Relaxed structures: P4mm BaTiO3(100) on Fm-3m Ba2MgWO6(100)

2 cells of BaTiO3(100) on 1 of Ba2MgWO6(100), with [01-1] along [011]; the film is strained by +1.6% and +0.0% in the plane and +0.1% along its normal. The learned potential PET-MAD placed the film on the substrate, for up to three pairs of terminations. DFT then relaxed up to 6 Å on each side of the interface, with the rest of the substrate held and the rest of the film rigid, and the same atoms of each slab alone.

The interface (20 Ba, 5 Mg, 60 O, 10 Ti and 5 W atoms), relaxed in r2SCAN+rVV10:
100
Lattice="5.7104 0 0 0 5.7104 0 0 0 51.2" pbc="T T F"
O 1.333 1.329 6.614
O 4.382 1.331 6.621
Mg 2.857 2.856 6.632
O 1.334 4.377 6.619
O 4.381 4.378 6.618
W 0.002 5.709 6.794
Ba 2.858 0.002 8.574
Ba 0.002 2.855 8.576
O 0.004 5.709 8.625
O 2.855 2.853 8.716
O 1.493 1.492 10.658
O 4.216 1.49 10.659
W 2.855 2.855 10.652
O 1.493 4.217 10.658
O 4.219 4.215 10.657
Mg 5.71 5.71 10.707
O 2.855 2.855 12.587
Ba 2.855 0 12.676
Ba 0 2.855 12.676
O 0 0 12.765
W 0 0 14.695
O 1.365 1.365 14.695
O 4.346 1.365 14.695
Mg 2.855 2.855 14.695
O 1.365 4.346 14.695
O 4.346 4.346 14.695
O 0 0 16.625
Ba 2.855 0 16.714
Ba 0 2.855 16.714
O 2.855 2.855 16.803
Mg 0 0 18.733
O 1.49 1.49 18.733
O 4.22 1.49 18.733
W 2.855 2.855 18.733
O 1.49 4.22 18.733
O 4.22 4.22 18.733
O 2.855 2.855 20.661
O 0 0.001 20.845
Ba 2.855 0 20.755
Ba 0 2.854 20.755
O 1.36 1.357 22.768
O 4.35 1.357 22.768
Mg 2.855 2.851 22.794
O 1.357 4.349 22.769
O 4.353 4.349 22.769
W 0 5.708 22.761
O 0 0.013 24.727
Ba 0 2.834 24.801
Ba 2.855 5.676 24.797
O 2.855 2.882 24.881
Ti 2.855 2.724 26.723
O 1.445 1.467 26.781
O 4.265 1.467 26.781
O 1.386 4.348 26.78
O 4.324 4.348 26.78
Ti -0.001 5.596 26.858
O 5.71 0.029 28.753
Ba 0 2.805 28.772
O 2.854 2.896 28.803
Ba 2.855 5.657 28.77
Ti 2.856 2.713 30.726
O 1.454 1.472 30.751
O 4.255 1.473 30.752
O 1.386 4.343 30.756
O 4.324 4.342 30.755
Ti 0 5.578 30.787
O 5.705 0.038 32.728
Ba 0.005 2.799 32.733
O 2.85 2.893 32.728
Ba 2.86 5.654 32.733
O 1.461 1.489 34.721
O 4.248 1.5 34.721
Ti 2.86 2.709 34.728
O 4.316 4.344 34.721
O 1.392 4.356 34.721
Ti 0.004 5.565 34.728
O 5.705 0.038 36.708
Ba 0.005 2.799 36.713
O 2.85 2.893 36.708
Ba 2.86 5.654 36.713
O 1.461 1.489 38.701
O 4.248 1.5 38.701
Ti 2.86 2.709 38.708
O 4.316 4.344 38.701
O 1.392 4.356 38.701
Ti 0.004 5.565 38.708
O 5.707 0.039 40.665
Ba 0.003 2.801 40.658
O 2.852 2.894 40.665
Ba 2.858 5.656 40.658
O 1.451 1.458 42.688
O 4.255 1.458 42.688
Ti 2.857 2.748 42.705
O 1.4 4.313 42.688
O 4.306 4.313 42.688
Ti 0.002 5.604 42.705
Ba 0.005 2.794 44.535
Ba 2.861 5.65 44.535
O 5.706 0.041 44.588
O 2.851 2.896 44.588

The strained slab of P4mm BaTiO3(100) alone (10 Ba, 30 O and 10 Ti atoms), relaxed in r2SCAN+rVV10:
50
Lattice="5.7104 0 0 0 5.7104 0 0 0 32" pbc="T T F"
O 1.475 1.552 7.109
O 4.237 1.551 7.109
O 1.379 4.407 7.109
O 4.329 4.406 7.109
Ti 2.856 2.715 7.221
Ti 5.708 5.571 7.221
Ba 0 2.811 9.001
Ba 2.854 5.666 9.001
O 5.709 0.043 9.088
O 2.855 2.899 9.088
O 1.463 1.488 11.07
O 4.245 1.489 11.071
Ti 2.855 2.706 11.085
O 1.39 4.344 11.071
O 4.318 4.343 11.07
Ti 5.71 5.561 11.086
O 5.704 0.037 13.039
Ba 0.004 2.798 13.044
O 2.849 2.893 13.039
Ba 2.859 5.653 13.044
O 1.46 1.488 15.032
O 4.247 1.5 15.031
Ti 2.859 2.709 15.038
O 4.315 4.343 15.032
O 1.391 4.355 15.031
Ti 0.003 5.564 15.038
O 5.704 0.037 17.019
Ba 0.004 2.798 17.024
O 2.849 2.893 17.019
Ba 2.859 5.653 17.024
O 1.46 1.488 19.012
O 4.247 1.5 19.011
Ti 2.859 2.709 19.018
O 4.315 4.343 19.012
O 1.391 4.355 19.011
Ti 0.003 5.564 19.018
O 5.706 0.038 20.976
Ba 0.002 2.8 20.969
O 2.851 2.893 20.976
Ba 2.857 5.656 20.969
O 1.45 1.457 22.998
O 4.254 1.458 22.998
Ti 2.856 2.748 23.016
O 1.399 4.313 22.998
O 4.305 4.313 22.998
Ti 0.001 5.603 23.016
Ba 0.004 2.794 24.845
Ba 2.86 5.649 24.845
O 5.705 0.04 24.898
O 2.85 2.895 24.898

The interface (20 Ba, 5 Mg, 60 O, 10 Ti and 5 W atoms), relaxed in r2SCAN+rVV10:
100
Lattice="5.7104 0 0 0 5.7104 0 0 0 51.2" pbc="T T F"
O 5.702 5.709 6.516
Ba 2.865 0.004 6.699
Ba 0.002 2.854 6.699
O 2.856 2.852 6.728
Mg 0 0 8.559
O 1.496 1.495 8.653
O 4.215 1.493 8.655
W 2.856 2.856 8.658
O 1.496 4.214 8.652
O 4.217 4.213 8.652
O 2.856 2.855 10.591
Ba 2.857 0.002 10.686
Ba 0 2.856 10.687
O 0.001 5.708 10.779
W 0 0 12.701
O 1.365 1.365 12.701
O 4.346 1.365 12.701
Mg 2.855 2.855 12.701
O 1.365 4.346 12.701
O 4.346 4.346 12.701
O 0 0 14.631
Ba 2.855 0 14.72
Ba 0 2.855 14.72
O 2.855 2.855 14.808
Mg 0 0 16.739
O 1.49 1.49 16.739
O 4.22 1.49 16.739
W 2.855 2.855 16.739
O 1.49 4.22 16.739
O 4.22 4.22 16.739
O 2.855 2.855 18.669
O 0 0 18.846
Ba 2.855 0 18.758
Ba 0 2.855 18.758
W -0.001 0 20.778
O 1.364 1.363 20.777
O 4.346 1.363 20.777
Mg 2.854 2.856 20.772
O 1.363 4.346 20.777
O 4.346 4.346 20.777
O 5.71 0 22.706
Ba 2.855 0 22.799
Ba 0 2.856 22.798
O 2.854 2.856 22.885
O 1.497 1.495 24.809
O 4.212 1.494 24.81
W 2.854 2.853 24.8
O 1.495 4.212 24.81
O 4.215 4.212 24.809
Mg 5.709 5.706 24.842
Ba 0 2.82 26.838
O 2.854 2.868 26.769
Ba 2.854 5.688 26.841
O 5.708 0.029 26.926
O 1.471 1.495 28.818
O 4.236 1.495 28.819
O 1.41 4.318 28.819
O 4.295 4.317 28.819
Ti 5.71 5.572 28.776
Ti 2.856 2.738 28.884
O 5.706 0.042 30.829
Ba 0.001 2.8 30.805
O 2.852 2.885 30.799
Ba 2.855 5.654 30.806
O 1.46 1.484 32.784
O 4.247 1.496 32.783
Ti 2.859 2.705 32.791
O 4.315 4.339 32.784
O 1.391 4.351 32.783
Ti 0.003 5.56 32.791
O 5.704 0.033 34.771
Ba 0.004 2.794 34.776
O 2.849 2.889 34.771
Ba 2.859 5.649 34.776
O 1.46 1.484 36.764
O 4.247 1.496 36.764
Ti 2.859 2.705 36.771
O 4.315 4.339 36.764
O 1.391 4.351 36.764
Ti 0.003 5.56 36.771
O 5.704 0.033 38.752
Ba 0.004 2.794 38.756
O 2.849 2.889 38.752
Ba 2.859 5.649 38.756
O 1.466 1.487 40.725
O 4.242 1.486 40.725
Ti 2.854 2.703 40.712
O 1.387 4.341 40.725
O 4.322 4.342 40.725
Ti 5.709 5.559 40.712
O 5.709 0.037 42.702
O 2.854 2.893 42.702
Ba 5.71 2.802 42.789
Ba 2.855 5.657 42.789
Ti 2.855 2.708 44.576
Ti 0 5.563 44.576
O 1.479 1.545 44.693
O 4.234 1.545 44.693
O 1.379 4.4 44.693
O 4.334 4.4 44.693

The strained slab of P4mm BaTiO3(100) alone (10 Ba, 30 O and 10 Ti atoms), relaxed in r2SCAN+rVV10:
50
Lattice="5.7104 0 0 0 5.7104 0 0 0 32" pbc="T T F"
O 5.706 0.036 7.102
O 2.85 2.891 7.102
Ba 5.709 2.796 7.157
Ba 2.854 5.651 7.157
O 1.448 1.457 9.006
O 4.255 1.458 9.006
Ti 2.853 2.747 8.99
O 1.4 4.313 9.007
O 4.303 4.312 9.006
Ti 5.709 5.602 8.99
O 5.705 0.034 11.019
Ba 5.709 2.8 11.032
O 2.85 2.889 11.019
Ba 2.854 5.655 11.033
O 1.458 1.484 12.985
O 4.245 1.496 12.984
Ti 2.857 2.705 12.992
O 4.313 4.339 12.985
O 1.39 4.351 12.984
Ti 0.002 5.56 12.992
O 5.702 0.033 14.972
Ba 0.002 2.794 14.977
O 2.847 2.889 14.972
Ba 2.857 5.649 14.977
O 1.458 1.484 16.965
O 4.245 1.496 16.965
Ti 2.857 2.705 16.972
O 4.313 4.339 16.965
O 1.39 4.351 16.965
Ti 0.002 5.56 16.972
O 5.702 0.033 18.952
Ba 0.002 2.794 18.957
O 2.847 2.889 18.952
Ba 2.857 5.649 18.957
O 1.465 1.487 20.926
O 4.241 1.486 20.926
Ti 2.853 2.703 20.913
O 1.386 4.341 20.926
O 4.32 4.343 20.926
Ti 5.708 5.559 20.913
O 5.708 0.037 22.903
O 2.853 2.893 22.903
Ba 5.708 2.802 22.99
Ba 2.853 5.657 22.99
Ti 2.853 2.708 24.777
Ti 5.709 5.563 24.777
O 1.477 1.545 24.894
O 4.232 1.545 24.894
O 1.377 4.4 24.894
O 4.333 4.4 24.894

The interface (20 Ba, 5 Mg, 60 O, 10 Ti and 5 W atoms), relaxed in r2SCAN+rVV10:
100
Lattice="5.7104 0 0 0 5.7104 0 0 0 51.2" pbc="T T F"
O 5.702 5.709 6.506
Ba 2.865 0.004 6.69
Ba 0.002 2.854 6.69
O 2.856 2.852 6.719
Mg 0 0 8.55
O 1.496 1.495 8.644
O 4.215 1.493 8.646
W 2.856 2.856 8.649
O 1.496 4.214 8.643
O 4.217 4.213 8.642
O 2.856 2.855 10.582
Ba 2.857 0.002 10.677
Ba 0 2.856 10.677
O 0.001 5.708 10.77
W 0 0 12.692
O 1.365 1.365 12.692
O 4.346 1.365 12.692
Mg 2.855 2.855 12.692
O 1.365 4.346 12.692
O 4.346 4.346 12.692
O 0 0 14.622
Ba 2.855 0 14.71
Ba 0 2.855 14.71
O 2.855 2.855 14.799
Mg 0 0 16.73
O 1.49 1.49 16.73
O 4.22 1.49 16.73
W 2.855 2.855 16.73
O 1.49 4.22 16.73
O 4.22 4.22 16.73
Ba 2.855 0 18.748
Ba 0 2.855 18.748
O 2.855 2.855 18.66
O 0 0 18.837
O 1.361 4.349 20.75
W -0.001 0 20.765
O 1.363 1.364 20.783
O 4.349 1.361 20.755
Mg 2.854 2.856 20.758
O 4.347 4.347 20.784
O 0.004 5.707 22.701
Ba 2.849 0.002 22.809
Ba 5.708 2.861 22.809
O 2.851 2.859 22.857
O 4.188 1.522 24.607
O 1.539 4.171 24.647
Mg 5.667 0.043 24.767
W 2.853 2.857 24.766
O 1.504 1.458 24.974
O 4.252 4.207 24.973
O 2.92 2.792 26.768
O 0.083 5.628 26.84
Ti 1.601 1.142 26.966
Ti 4.564 4.105 26.967
O 0.03 2.819 27.055
O 2.885 5.675 27.054
Ba 4.404 1.284 28.86
O 1.521 1.367 28.9
Ba 1.578 4.112 28.87
O 4.368 4.214 28.9
Ti 1.541 1.179 30.881
O 0.075 2.809 30.884
O 3.001 2.802 30.87
Ti 4.401 4.037 30.882
O 0.142 5.658 30.862
O 2.927 5.663 30.884
O 1.532 1.361 32.847
O 4.387 4.217 32.847
Ba 4.397 1.266 32.851
Ba 1.542 4.122 32.851
Ti 1.542 1.177 34.846
O 0.075 2.824 34.839
O 2.998 2.812 34.839
Ti 4.397 4.033 34.846
O 0.143 5.667 34.839
O 2.93 5.679 34.839
Ba 4.397 1.266 36.831
O 1.532 1.361 36.827
Ba 1.542 4.122 36.831
O 4.387 4.217 36.827
Ti 1.542 1.177 38.826
O 0.075 2.824 38.819
O 2.998 2.812 38.819
Ti 4.397 4.033 38.826
O 0.143 5.667 38.819
O 2.93 5.679 38.819
Ba 4.396 1.269 40.776
O 1.534 1.362 40.783
Ba 1.541 4.124 40.776
O 4.389 4.217 40.783
Ti 1.539 1.216 42.823
O 0.082 2.781 42.806
O 2.988 2.781 42.806
Ti 4.395 4.072 42.823
O 0.133 5.636 42.806
O 2.938 5.637 42.806
Ba 4.398 1.262 44.653
O 1.533 1.364 44.706
Ba 1.543 4.118 44.653
O 4.389 4.219 44.706
